Relaxed structures from a DFT study of SiH2CH3 adsorbed on Si-terminated HfSi(210) (axes b < c < a)

They can include metastable forms and reference structures, such as a clean host or a free molecule. Learned potentials proposed many of the starting structures, and made any amorphous part.

A slab (CH5Hf24Si25), relaxed in rev-vdW-DF2 with the first 20 atoms held:
55
Lattice="11.48 0 0 -4.7718 9.3161 0 0 0 22.5" pbc="T T F"
Si 0.788 1.233 6
Si 4.815 4.577 6
Si -1.598 5.891 6
Si 2.429 9.235 6
Hf 9.566 1.217 6.156
Hf 3.223 2.393 6.156
Hf 7.18 5.875 6.156
Hf 0.837 7.051 6.156
Hf 6.514 2.595 6.669
Hf 0.172 3.771 6.669
Hf 4.129 7.253 6.669
Hf -2.214 8.428 6.669
Si 4.923 0.411 6.825
Si 8.95 3.754 6.825
Si 2.537 5.069 6.825
Si 6.564 8.412 6.825
Si 2.329 3.303 8.543
Si 7.395 4.618 8.543
Si -0.057 7.961 8.543
Si 5.009 9.276 8.543
Hf 4.694 4.604 8.748
Hf 0.737 1.109 8.774
Hf -1.633 5.762 8.755
Hf 2.301 9.263 8.756
Hf 4.028 1.343 9.24
Hf 9.182 2.489 9.249
Hf 1.648 5.99 9.241
Hf 6.783 7.145 9.224
Si -2.306 8.42 9.348
Si 6.453 2.517 9.355
Si 0.084 3.759 9.387
Si 4.067 7.178 9.352
Hf 2.257 3.3 11.184
Hf 7.37 4.516 11.185
Si -2.589 6.721 11.206
Hf -0.159 7.946 11.207
Hf 4.993 9.183 11.187
Si -0.144 2.079 11.374
Si 4.956 3.305 11.352
Si 2.575 7.965 11.366
Hf 1.603 0.081 11.649
Hf 6.75 1.231 11.625
Hf 4.389 5.89 11.611
Hf -0.779 4.815 11.747
Si 1.706 5.795 12.008
Si 4.013 1.162 12.066
Si 9.045 2.531 12.06
Si 6.67 7.199 12.058
H -1.055 5.33 13.727
Si -0.903 6.925 13.71
H -2.255 7.259 14.291
H 1.343 6.933 14.856
C 0.327 7.263 15.112
H 0.352 8.347 15.302
H 0.003 6.759 16.035

A slab (CH5Hf24Si25), relaxed in rev-vdW-DF2 with the first 20 atoms held:
55
Lattice="11.48 0 0 -4.7718 9.3161 0 0 0 22.5" pbc="T T F"
Si 0.788 1.233 6
Si 4.815 4.577 6
Si -1.598 5.891 6
Si 2.429 9.235 6
Hf 9.566 1.217 6.156
Hf 3.223 2.393 6.156
Hf 7.18 5.875 6.156
Hf 0.837 7.051 6.156
Hf 6.514 2.595 6.669
Hf 0.172 3.771 6.669
Hf 4.129 7.253 6.669
Hf -2.214 8.428 6.669
Si 4.923 0.411 6.825
Si 8.95 3.754 6.825
Si 2.537 5.069 6.825
Si 6.564 8.412 6.825
Si 2.329 3.303 8.543
Si 7.395 4.618 8.543
Si -0.057 7.961 8.543
Si 5.009 9.276 8.543
Hf 0.748 1.098 8.754
Hf 4.682 4.61 8.761
Hf -1.639 5.754 8.759
Hf 2.302 9.272 8.756
Hf 9.175 2.489 9.245
Hf 1.641 5.999 9.244
Hf 6.794 7.142 9.246
Hf 4.017 1.335 9.264
Si 6.442 2.525 9.358
Si 0.087 3.748 9.352
Si 4.068 7.181 9.352
Si -2.306 8.398 9.354
Hf 2.23 3.338 11.247
Hf 7.378 4.528 11.189
Hf -0.134 7.933 11.173
Hf 4.998 9.182 11.186
Si -0.15 2.067 11.293
Si 4.975 3.33 11.348
Si -2.538 6.728 11.34
Si 2.578 7.981 11.344
Hf 6.812 1.255 11.616
Hf -0.785 4.753 11.618
Hf 4.37 5.91 11.623
Hf 1.592 0.08 11.669
Si 4.131 1.104 12.028
Si 9.074 2.56 12.068
Si 1.608 5.874 12.06
Si 6.653 7.2 12.072
H 1.95 3.339 13.295
Si 2.555 1.895 13.578
H 1.47 0.748 13.676
C 3.141 2.052 15.352
H 3.939 2.806 15.411
H 3.532 1.09 15.711
H 2.312 2.365 16.005

A slab (CH5Hf24Si25), relaxed in rev-vdW-DF2 with the first 20 atoms held:
55
Lattice="11.48 0 0 -4.7718 9.3161 0 0 0 22.5" pbc="T T F"
Si 0.788 1.233 6
Si 4.815 4.577 6
Si -1.598 5.891 6
Si 2.429 9.235 6
Hf 9.566 1.217 6.156
Hf 3.223 2.393 6.156
Hf 7.18 5.875 6.156
Hf 0.837 7.051 6.156
Hf 6.514 2.595 6.669
Hf 0.172 3.771 6.669
Hf 4.129 7.253 6.669
Hf -2.214 8.428 6.669
Si 4.923 0.411 6.825
Si 8.95 3.754 6.825
Si 2.537 5.069 6.825
Si 6.564 8.412 6.825
Si 2.329 3.303 8.543
Si 7.395 4.618 8.543
Si -0.057 7.961 8.543
Si 5.009 9.276 8.543
Hf 4.685 4.606 8.75
Hf 0.735 1.109 8.755
Hf -1.652 5.764 8.759
Hf 2.296 9.272 8.754
Hf 4.032 1.347 9.225
Hf 9.171 2.483 9.249
Hf 1.636 5.991 9.239
Si 0.072 3.756 9.349
Hf 6.8 7.147 9.256
Si 4.072 7.17 9.346
Si -2.309 8.423 9.349
Si 6.452 2.531 9.382
Hf 2.234 3.337 11.174
Hf 7.375 4.536 11.193
Si 2.618 7.943 11.23
Hf -0.13 8.009 11.221
Hf 4.993 9.182 11.186
Si -0.155 2.077 11.342
Si 4.962 3.313 11.354
Si -2.526 6.738 11.362
Hf 1.582 0.084 11.621
Hf -0.793 4.742 11.628
Hf 4.359 5.885 11.621
Hf 6.732 1.197 11.701
Si 3.936 1.228 12.003
Si 1.625 5.823 12.043
Si 9.037 2.547 12.062
Si 6.651 7.195 12.067
H 6.626 0.768 13.706
Si 1.175 8.632 13.681
H 2.312 7.845 14.269
H 3.915 0.218 14.871
C -0.107 8.758 15.075
H -0.627 7.795 15.186
H 0.407 8.984 16.022

A slab (CH5Hf24Si25), relaxed in rev-vdW-DF2 with the first 20 atoms held:
55
Lattice="11.48 0 0 -4.7718 9.3161 0 0 0 22.5" pbc="T T F"
Si 0.788 1.233 6
Si 4.815 4.577 6
Si -1.598 5.891 6
Si 2.429 9.235 6
Hf 9.566 1.217 6.156
Hf 3.223 2.393 6.156
Hf 7.18 5.875 6.156
Hf 0.837 7.051 6.156
Hf 6.514 2.595 6.669
Hf 0.172 3.771 6.669
Hf 4.129 7.253 6.669
Hf -2.214 8.428 6.669
Si 4.923 0.411 6.825
Si 8.95 3.754 6.825
Si 2.537 5.069 6.825
Si 6.564 8.412 6.825
Si 2.329 3.303 8.543
Si 7.395 4.618 8.543
Si -0.057 7.961 8.543
Si 5.009 9.276 8.543
Hf 0.736 1.107 8.764
Hf 4.688 4.614 8.751
Hf -1.65 5.759 8.761
Hf 2.299 9.271 8.76
Hf 4.027 1.336 9.241
Hf 1.641 5.992 9.244
Hf 6.794 7.143 9.236
Hf 9.183 2.503 9.26
Si 4.066 7.182 9.348
Si -2.308 8.416 9.344
Si 6.448 2.524 9.357
Si 0.086 3.757 9.359
Hf 2.247 3.333 11.184
Hf 7.364 4.519 11.243
Hf -0.15 7.99 11.184
Hf 5.007 9.146 11.181
Si -0.108 2.065 11.334
Si 4.939 3.312 11.335
Si -2.54 6.747 11.301
Si 2.568 7.972 11.354
Hf 1.591 0.073 11.627
Hf 6.696 1.22 11.62
Hf 4.354 5.9 11.621
Hf -0.797 4.753 11.682
Si 9.054 2.386 12.002
Si 6.654 7.216 12.039
Si 3.98 1.187 12.069
Si 1.619 5.847 12.06
H 7.403 4.756 13.298
Si 8.8 4.058 13.581
H -1.376 4.993 13.659
C 8.626 3.58 15.385
H 7.757 2.922 15.521
H 9.529 3.057 15.729
H 8.486 4.481 16.001

A slab (CH5Hf24Si25), relaxed in rev-vdW-DF2 with the first 20 atoms held:
55
Lattice="11.48 0 0 -4.7718 9.3161 0 0 0 22.5" pbc="T T F"
Si 0.788 1.233 6
Si 4.815 4.577 6
Si -1.598 5.891 6
Si 2.429 9.235 6
Hf 9.566 1.217 6.156
Hf 3.223 2.393 6.156
Hf 7.18 5.875 6.156
Hf 0.837 7.051 6.156
Hf 6.514 2.595 6.669
Hf 0.172 3.771 6.669
Hf 4.129 7.253 6.669
Hf -2.214 8.428 6.669
Si 4.923 0.411 6.825
Si 8.95 3.754 6.825
Si 2.537 5.069 6.825
Si 6.564 8.412 6.825
Si 2.329 3.303 8.543
Si 7.395 4.618 8.543
Si -0.057 7.961 8.543
Si 5.009 9.276 8.543
Hf 4.694 4.603 8.749
Hf -1.619 5.754 8.737
Hf 2.305 9.265 8.749
Hf 0.73 1.116 8.784
Hf 4.027 1.347 9.241
Hf 1.649 5.99 9.243
Hf 6.776 7.149 9.211
Si 6.454 2.515 9.348
Hf 9.191 2.488 9.257
Si 0.089 3.77 9.428
Si 4.063 7.174 9.353
Si -2.318 8.443 9.365
Si -2.616 6.695 11.077
Hf -0.13 7.973 11.15
Hf 2.27 3.311 11.204
Hf 7.366 4.494 11.178
Hf 5.013 9.174 11.19
Si 4.964 3.307 11.346
Si 2.587 7.967 11.349
Si -0.108 2.065 11.413
Hf 6.767 1.236 11.617
Hf 4.363 5.876 11.611
Hf -0.83 4.868 11.806
Hf -3.113 9.297 11.792
Si 1.669 5.816 12.045
Si 6.641 7.151 12.026
Si 4.042 1.19 12.066
Si 9.069 2.532 12.077
Si -1.266 7.414 13.473
H -1.664 5.861 13.611
H -2.705 8.114 13.616
C -0.508 7.785 15.165
H 0.466 7.282 15.253
H -0.352 8.869 15.264
H -1.162 7.443 15.981
